Relaxed surfaces of Ga6Ni17O26 (P1)

Miller indices refer to the conventional cell with roughly a = 7.8 Å, b = 7.8 Å, c = 7.8 Å, alpha = 85.8°, beta = 85.8°, gamma = 85.8°. A slab's termination, or an adsorbate's site, needn't be the most stable one. Unless it was free, the lattice is the bulk crystal's, which may come from another functional.

A (101) slab (12 Ga, 34 Ni and 52 O atoms, net moment 12 μB), relaxed in r2SCAN+U with the first 37 atoms held:
98
Lattice="7.7858 0 0 -0.0089 10.6069 0 0 0 25.1624" pbc="T T F"
O 3.94 6.122 10.489
Ni 1.63 2.008 10.632
Ga 5.546 7.34 10.64
O 7.199 8.46 10.635
O 3.379 3.353 10.785
Ga 4.993 4.554 10.939
Ni 1.014 9.803 11.065
O 2.752 0.422 11.329
O 6.538 5.767 11.33
Ni 4.48 1.637 11.531
O 6.024 3.015 11.548
Ni 0.509 6.937 11.483
O 2.163 8.17 11.681
Ni 7.755 4.074 11.876
Ni 3.906 9.388 11.982
O 5.516 0.004 12.09
O 1.618 5.307 12.091
Ni 3.281 6.536 12.372
O 4.925 7.696 12.495
O 1.177 2.462 12.667
Ni 2.771 3.703 12.776
O 4.461 4.87 12.993
O 0.622 10.255 12.989
Ga 2.226 0.799 13.257
Ni 6.093 6.159 13.252
O 3.776 2.075 13.394
Ga 6.67 0.001 13.52
O -0.001 7.275 13.527
Ni 5.533 3.189 13.613
Ni 1.57 8.573 13.661
O 7.244 4.373 13.877
O 3.163 9.792 13.858
Ni 1.109 5.691 14.087
O 6.664 1.68 14.39
O 2.812 6.918 14.351
Ga 0.524 2.762 14.47
Ni 4.435 8.219 14.464
O 0.845 7.723 7.057
Ni 2.39 8.912 7.212
O 0.193 4.927 7.257
O 3.991 10.097 7.412
Ni 5.613 0.646 7.647
Ga 1.756 6.119 7.658
O 3.318 7.309 7.788
O 7.151 1.921 7.876
Ni 1.003 3.24 7.976
Ni 4.968 8.473 7.998
O 2.578 4.455 8.166
O 6.686 9.699 8.248
Ni 0.546 0.434 8.435
Ga 6.636 5.271 8.356
O 2.192 1.672 8.671
O 6.166 6.989 8.696
Ga 0.012 8.152 8.718
Ni 3.755 2.961 8.812
O 5.541 4.024 9.096
O 1.629 9.42 9.056
Ni 3.321 0.05 9.256
O 4.987 1.327 9.451
O 1.129 6.588 9.49
Ga 6.681 2.406 9.733
Ni 2.799 7.731 9.759
O 0.468 3.573 9.943
O 4.493 8.89 9.969
Ni 2.144 4.902 10.142
O 7.745 0.833 10.293
Ni 6.14 10.171 10.26
O 2.162 4.048 14.731
O 6.144 9.308 14.728
Ni 3.918 5.291 15.015
O 1.721 1.309 15.085
O 5.623 6.602 15.168
Ni 3.365 2.429 15.403
Ga 7.291 7.732 15.433
O 5.03 3.585 15.593
O 1.145 8.809 15.724
Ni 2.745 10.17 15.888
Ni 6.674 4.913 16.006
O 0.566 6.138 16.004
O 4.45 0.739 16.234
O 7.759 3.168 16.349
Ni 2.292 7.288 16.284
O 4.012 8.615 16.445
Ga 6.078 2.075 16.537
Ga 5.592 9.839 16.486
Ni 1.639 4.501 16.69
O 3.274 5.705 16.892
O 7.029 0.467 17.023
Ni 1.055 1.625 17.055
Ni 5.048 6.961 17.167
O 6.649 8.39 17.174
O 2.637 2.897 17.291
Ni 0.462 9.594 17.438
Ni 4.422 4.141 17.634
O 2.072 0.099 17.733
O 5.894 5.374 17.722
Ni 3.656 1.339 17.995
O 5.224 2.436 18.159

A (110) slab (12 Ga, 34 Ni and 52 O atoms, net moment 12 μB), relaxed in r2SCAN+U with the first 37 atoms held:
98
Lattice="7.7932 0 0 0.0053 10.6042 0 0 0 25.2382" pbc="T T F"
O 3.979 6.092 10.577
Ni 1.676 1.979 10.716
Ga 5.619 7.322 10.703
O 7.226 8.449 10.785
O 3.432 3.32 10.865
Ga 5.04 4.532 11.032
Ni 1.039 9.776 11.128
O 2.783 0.389 11.423
O 6.591 5.731 11.408
Ni 0.535 6.895 11.507
Ni 4.513 1.609 11.625
O 6.077 2.985 11.636
O 2.163 8.155 11.855
Ni 0.019 4.037 11.982
Ni 3.957 9.362 12.057
O 1.654 5.281 12.176
O 5.553 10.584 12.176
Ni 3.331 6.499 12.45
O 4.964 7.665 12.575
O 1.241 2.427 12.663
Ni 2.809 3.673 12.864
O 4.504 4.85 13.069
O 0.654 10.19 13.099
Ga 2.22 0.838 13.344
Ni 6.147 6.132 13.325
O 3.82 2.045 13.483
Ga 6.676 0 13.627
O 0.104 7.313 13.621
Ni 5.593 3.174 13.706
Ga 1.577 8.572 13.74
O 7.24 4.442 13.932
O 3.144 9.716 13.927
Ni 1.145 5.648 14.166
O 2.819 6.951 14.399
O 6.658 1.65 14.483
Ni 4.493 8.188 14.544
Ni 0.571 2.775 14.56
O 0.968 7.635 7.03
Ni 2.453 8.847 7.271
O 0.192 4.806 7.386
O 4.044 10.092 7.492
Ni 5.643 0.637 7.702
Ga 1.822 6.129 7.732
O 3.416 7.279 7.91
O 7.287 1.968 7.962
Ga 1 3.23 8.141
Ni 5.056 8.477 8.084
O 2.57 4.374 8.187
O 6.718 9.751 8.318
Ga 6.627 5.281 8.439
Ni 0.572 0.364 8.51
O 2.186 1.729 8.667
O 6.176 6.966 8.794
Ni 0.089 8.116 8.812
Ni 3.818 2.939 8.893
O 1.742 9.423 9.13
O 5.581 3.99 9.185
Ni 3.367 0.017 9.331
O 5.029 1.331 9.499
O 1.235 6.505 9.571
Ni 2.849 7.713 9.837
Ga 6.7 2.363 9.864
O 0.516 3.541 10.002
O 4.529 8.884 10.059
Ni 2.22 4.887 10.25
Ni 6.195 10.132 10.337
O 7.789 0.814 10.365
O 2.268 4.074 14.805
O 6.188 9.271 14.813
Ni 3.955 5.259 15.095
O 1.809 1.225 15.177
O 5.669 6.587 15.239
Ni 3.401 2.408 15.48
Ga 7.308 7.676 15.56
O 5.062 3.581 15.663
O 1.185 8.774 15.721
Ni 2.802 10.164 15.974
Ni 6.717 4.871 16.09
O 0.606 6.121 16.081
O 4.482 0.694 16.309
Ni 2.335 7.259 16.359
O 7.779 3.166 16.492
O 4.054 8.576 16.523
Ga 6.145 2.053 16.576
Ga 5.641 9.814 16.575
Ni 1.664 4.458 16.756
O 3.308 5.687 16.967
O 7.069 0.429 17.09
Ni 1.086 1.617 17.099
Ni 5.072 6.924 17.253
O 6.709 8.367 17.268
O 2.679 2.874 17.362
Ni 0.518 9.583 17.493
Ni 4.463 4.104 17.702
O 2.098 0.078 17.804
O 5.926 5.349 17.8
Ni 3.696 1.316 18.06
O 5.27 2.397 18.201

A (011) slab (12 Ga, 34 Ni and 52 O atoms, net moment 12 μB), relaxed in r2SCAN+U with the first 37 atoms held:
98
Lattice="7.7867 0 0 0.0036 10.6023 0 0 0 25.1682" pbc="T T F"
O 3.924 6.203 10.474
Ni 1.672 2.031 10.636
Ga 5.574 7.299 10.628
O 7.241 8.476 10.623
O 3.345 3.295 10.786
Ni 5.02 4.557 10.983
Ni 1.043 9.827 11.052
O 2.772 0.43 11.347
O 6.639 5.822 11.353
Ni 4.52 1.661 11.534
Ni 0.54 6.943 11.46
O 6.109 2.968 11.577
O 2.165 8.212 11.78
Ni 7.774 4.108 11.857
Ni 3.964 9.395 11.977
O 5.546 0.017 12.094
O 1.655 5.319 12.094
Ni 3.336 6.541 12.369
O 4.969 7.711 12.499
O 1.211 2.474 12.669
Ni 2.818 3.723 12.77
O 0.665 10.23 13.016
O 4.487 4.91 13.068
Ni 6.134 6.183 13.245
Ga 2.267 0.853 13.253
O 3.816 2.089 13.401
O 0.108 7.353 13.54
Ga 6.675 10.601 13.548
Ni 5.573 3.215 13.604
Ga 1.579 8.611 13.672
O 7.288 4.401 13.867
O 3.149 9.767 13.858
Ni 1.148 5.705 14.086
O 2.808 6.997 14.322
O 6.698 1.691 14.387
Ga 0.549 2.784 14.468
Ni 4.493 8.235 14.491
O 0.885 7.703 7.054
Ni 2.431 8.914 7.208
O 0.21 4.871 7.316
O 4.007 10.115 7.416
Ni 5.599 0.735 7.608
Ga 1.81 6.143 7.682
O 3.369 7.315 7.785
O 7.293 2.017 7.88
Ni 5.016 8.516 7.996
Ga 1.009 3.268 8.07
O 2.572 4.415 8.125
O 6.746 9.71 8.227
Ni 0.562 0.432 8.421
Ga 6.591 5.266 8.357
O 2.177 1.75 8.597
O 6.201 6.997 8.675
Ga 0.044 8.164 8.713
Ni 3.843 2.948 8.813
O 5.579 3.973 9.066
O 1.679 9.438 9.052
Ni 3.359 0.064 9.255
O 5.031 1.32 9.461
O 1.194 6.602 9.489
Ga 6.676 2.419 9.799
Ni 2.847 7.761 9.767
O 0.517 3.594 9.921
O 4.531 8.917 9.968
Ni 2.249 4.926 10.181
Ni 6.179 10.18 10.247
O 7.785 0.847 10.277
O 2.198 4.079 14.719
O 6.192 9.293 14.744
Ni 3.948 5.31 15.007
O 1.756 1.335 15.074
O 5.663 6.601 15.166
Ni 3.403 2.454 15.404
Ga 7.287 7.763 15.485
O 5.07 3.625 15.58
O 1.197 8.833 15.637
Ni 2.838 10.194 15.925
Ni 6.703 4.917 15.991
O 0.597 6.156 15.992
O 4.458 0.845 16.201
O 0.012 3.205 16.328
Ni 2.339 7.31 16.289
O 3.979 8.547 16.442
Ga 6.1 2.038 16.492
Ni 5.616 9.853 16.599
Ni 1.655 4.524 16.675
O 3.317 5.7 16.893
O 7.147 0.565 17.069
Ni 1.083 1.659 17.064
Ni 5.097 6.987 17.176
O 6.744 8.335 17.215
O 2.699 2.963 17.302
Ni 0.488 9.622 17.404
Ni 4.412 4.149 17.581
O 2.119 0.126 17.728
O 5.886 5.342 17.717
Ni 3.697 1.371 17.977
O 5.26 2.515 18.124

A (1-11) slab (18 Ga, 51 Ni and 78 O atoms, net moment 18 μB), relaxed in r2SCAN+U with the first 53 atoms held:
147
Lattice="10.6069 0 0 5.2922 10.1018 0 0 0 26.8944" pbc="T T F"
Ga 4.502 2.766 11.12
O 6.117 1.647 11.153
Ni 7.69 0.255 11.366
O 14.624 8.968 11.405
Ni 5.698 7.665 11.453
Ni 8.969 5.178 11.625
O 10.6 3.921 11.744
O 7.446 6.56 11.711
Ni 1.598 2.583 11.825
O 3.226 1.406 11.878
O 11.873 8.768 12.036
Ga 13.438 7.496 12.201
Ni 6.103 4.994 12.256
O 4.45 6.31 12.307
Ni 9.372 2.387 12.447
O 7.738 3.698 12.391
O 11.039 1.062 12.596
O 8.917 8.56 12.677
Ni 7.406 9.931 12.685
O 12.363 5.996 12.862
O 4.879 3.415 13.009
Ni 3.292 4.733 12.956
Ni 6.521 2.087 13.122
O 8.214 0.957 13.27
Ni 15.044 9.668 13.299
O 6.224 8.366 13.429
Ga 10.595 9.044 13.399
Ga 7.836 7.152 13.536
Ni 11.003 4.588 13.668
O 9.291 5.792 13.677
Ni 3.666 1.871 13.814
O 1.949 3.2 13.814
O 5.3 0.701 13.934
O 13.93 8.113 14.023
O 6.54 5.604 14.215
Ni 4.907 6.881 14.183
O 9.787 2.9 14.374
Ni 8.164 4.281 14.366
Ga 11.356 1.777 14.593
O 2.289 0.584 14.669
Ni 12.633 6.738 14.795
O 10.95 7.899 14.82
O 3.682 5.324 14.922
Ni 5.3 4.069 15.002
O 10.144 0.278 15.139
O 6.994 2.744 15.109
Ga 8.57 1.486 15.153
O 8.136 7.626 15.394
Ni 6.524 9.068 15.371
O 11.415 5.309 15.529
Ga 9.801 6.428 15.496
Ni 2.382 3.917 15.741
O 4.024 2.528 15.781
O 9.26 5.033 7.074
Ni 10.964 3.91 7.219
Ni 7.805 6.331 7.254
O 5.19 0.224 7.387
Ni 3.615 1.439 7.382
O 2.022 2.745 7.367
O 13.586 7.95 7.516
Ni 12.075 9.056 7.502
O 6.585 4.994 7.677
O 9.778 2.519 7.887
O 2.409 -0.001 8.045
Ni 0.826 1.258 8.033
Ga 8.071 3.791 7.98
Ni 9.375 8.883 8.095
O 3.606 5.025 8.348
Ni 12.769 6.4 8.309
O 10.994 7.572 8.319
O 7.165 2.274 8.508
Ni 8.65 1.013 8.674
O 8.188 7.433 8.717
Ni 6.506 8.614 8.791
O 15.543 9.897 8.772
Ni 9.832 5.982 8.886
Ga 2.637 3.591 9.023
O 11.537 4.715 8.972
Ga 5.28 5.373 9
Ni 5.741 0.995 9.199
O 3.997 2.149 9.255
Ni 14.286 8.347 9.327
O 12.533 9.697 9.432
O 5.34 7.167 9.49
O 8.697 4.439 9.699
Ni 10.25 3.178 9.827
O 1.224 1.898 9.915
Ni 2.87 0.628 10.016
O 9.726 9.313 10.026
Ga 11.35 8.221 10.201
O 12.882 7.027 10.307
O 5.662 4.229 10.441
Ni 7.346 3.059 10.45
O 8.991 1.675 10.575
Ni 10.608 0.392 10.672
O 10.109 6.702 10.744
O 7.023 9.139 10.731
Ga 8.592 7.928 10.826
O 2.829 3.948 10.978
Ni 11.856 5.394 10.984
Ni 5.682 1.233 15.813
Ni 14.286 8.854 15.985
O 7.424 0.145 16.072
O 5.299 7.585 16.114
O 8.503 5.065 16.238
Ni 6.89 6.258 16.194
O 1.278 2.349 16.378
Ga 2.84 1.058 16.599
Ni 11.398 8.663 16.595
O 13.052 7.368 16.73
O 9.785 9.967 16.655
Ni 4.064 6.079 16.778
O 5.674 4.686 16.976
O 8.906 2.116 17.068
Ni 7.398 3.483 17.052
O 7.067 9.65 17.256
O 10.166 7.059 17.415
Ni 8.586 8.384 17.419
Ni 11.769 5.736 17.536
O 2.893 4.608 17.617
Ga 10.619 2.726 17.734
Ni 4.411 3.198 17.848
Ga 7.802 0.64 17.921
O 6.267 1.943 18.044
O 14.59 9.466 17.998
Ni 8.918 5.502 18.175
O 7.231 6.787 18.162
Ni 5.756 8.288 18.15
O 10.513 4.438 18.286
O 3.371 1.592 18.376
Ni 4.924 0.385 18.548
O 11.874 9.236 18.513
Ni 13.453 7.972 18.637
O 4.506 6.708 18.73
Ga 6.036 5.427 18.807
O 7.545 4.294 19.021
O 11.168 1.666 19.121
Ni 2.095 0.273 19.198
Ga 3.247 5.343 19.333
Ni 10.681 7.83 19.259
O 9.149 9 19.266
O 12.398 6.488 19.456
Ga 10.001 0.355 19.577
Ni 7.199 2.601 19.704
O 4.73 4.273 19.662
O 8.293 1.083 19.776
O 5.944 9.204 19.948

A (-111) slab (18 Ga, 51 Ni and 78 O atoms, net moment 18 μB), relaxed in r2SCAN+U with the first 52 atoms held:
147
Lattice="10.6023 0 0 5.2931 10.1014 0 0 0 26.8866" pbc="T T F"
Ni 8.232 9.434 11.141
O 4.47 0.8 11.374
Ga 6.157 1.867 11.368
O 7.779 3.069 11.479
Ni 9.412 4.538 11.496
O 11.126 5.761 11.717
Ga 12.603 7.05 11.716
O 14.238 8.287 11.77
O 1.699 0.821 11.949
Ni 5.321 9.614 11.875
Ga 3.314 2.202 12.102
O 4.932 3.328 12.074
O 8.271 6.073 12.2
Ni 9.86 7.308 12.321
O 11.506 8.5 12.516
Ni 13.068 9.82 12.501
O 9.392 1.042 12.662
Ni 11.009 2.326 12.686
O 2.054 3.493 12.82
O 5.32 6.246 12.943
Ni 6.964 7.41 13.058
O 8.598 8.803 13.1
O 6.64 1.231 13.184
Ni 10.233 10.071 13.198
Ga 8.088 2.606 13.338
O 9.705 3.81 13.431
Ga 5.302 4.498 13.512
Ni 11.486 5.114 13.565
O 13.014 6.497 13.604
Ni 4.095 7.623 13.738
Ni 2.04 0.17 13.916
O 3.569 1.471 13.943
O 5.732 8.96 13.884
O 6.994 4.005 14.192
Ni 8.518 5.376 14.178
O 10.213 6.576 14.345
Ni 11.844 7.921 14.414
Ni 9.836 0.457 14.615
O 11.471 1.759 14.559
O 13.514 9.221 14.586
Ga 2.489 2.939 14.749
O 4.007 4.217 14.816
O 7.392 6.942 14.997
Ni 9.025 8.123 15.036
O 10.621 9.465 15.132
Ni 6.952 0.643 15.234
O 8.484 2.012 15.153
Ni 10.215 3.113 15.423
O 11.89 4.415 15.465
Ni 13.538 5.772 15.519
Ga 6.155 8.307 15.746
O 4.467 7.24 15.752
O 9.84 4.715 6.957
O 12.903 6.6 7.073
Ni 13.956 8.163 7.157
O 6.007 9.742 7.182
Ga 11.215 5.896 7.323
O 3.586 1.941 7.442
Ga 2.096 0.779 7.521
Ni 5.281 3.284 7.628
O 6.851 4.533 7.606
Ga 8.502 5.786 7.774
O 10.003 7.172 7.781
O 13.629 9.8 7.892
Ni 9.901 0.879 7.989
O 11.496 2.186 8.128
Ni 2.499 3.4 8.248
Ni 5.681 5.958 8.331
O 4.067 4.675 8.35
O 7.301 7.089 8.466
O 10.705 9.967 8.593
Ni 7.022 0.93 8.688
Ni 10.157 3.641 8.738
O 8.614 2.282 8.769
O 11.922 4.891 8.838
O 4.346 7.472 8.789
Ga 13.418 6.196 8.945
Ni 6.218 8.781 8.978
Ga 10.573 8.269 9.176
O 2.452 0.064 9.27
Ni 4.166 1.171 9.326
O 5.746 2.521 9.467
Ni 7.349 3.796 9.485
O 8.851 5.104 9.587
O 12.302 7.653 9.792
Ni 13.841 9.041 9.799
O 10.265 0.117 9.935
Ni 1.235 1.501 10.063
O 2.898 2.799 10.225
O 6.13 5.423 10.209
Ni 4.534 4.13 10.277
Ga 7.77 6.615 10.362
O 9.291 7.893 10.474
O 7.401 0.503 10.64
Ni 9.035 1.684 10.656
O 10.624 3.027 10.748
O 3.197 5.691 10.782
Ni 12.231 4.31 10.875
O 6.551 8.082 11.042
Ni 4.921 6.786 11.06
Ni 4.092 0.863 15.89
O 7.785 9.495 15.889
Ga 7.28 3.403 16.046
O 5.859 2.096 16.131
O 8.903 4.574 16.141
Ni 10.624 5.936 16.217
O 12.294 7.27 16.299
Ga 13.913 8.626 16.44
O 15.522 9.767 16.46
O 2.987 2.41 16.565
Ni 4.566 3.652 16.712
O 6.246 4.808 16.89
Ni 7.774 6.165 16.869
O 9.411 7.463 16.969
Ni 10.984 8.732 17.048
O 12.614 9.927 17.156
O 10.574 2.602 17.393
O 3.318 5.188 17.491
Ni 12.249 3.779 17.557
O 6.629 7.694 17.607
Ni 4.911 6.465 17.666
Ga 7.998 9.128 17.845
O 4.421 0.142 17.884
Ga 10.651 0.826 17.917
Ni 6.106 1.453 18.001
Ni 9.409 4.055 18.087
O 10.986 5.346 18.113
O 7.742 2.868 18.193
Ni 12.595 6.556 18.201
O 14.09 7.882 18.272
O 1.726 0.451 18.528
Ni 3.179 1.844 18.562
O 4.957 2.969 18.658
Ni 6.542 4.31 18.802
O 8.235 5.548 18.848
Ni 9.807 6.803 18.851
O 11.489 8.081 19.009
Ga 13.133 9.337 18.956
O 9.34 0.429 19.238
O 2.331 3.369 19.364
Ni 3.849 4.467 19.367
O 5.435 5.773 19.496
Ni 7.011 6.977 19.487
O 8.611 8.292 19.509
Ni 8.129 1.784 19.659
Ni 10.257 9.46 19.658
O 6.663 0.488 19.813
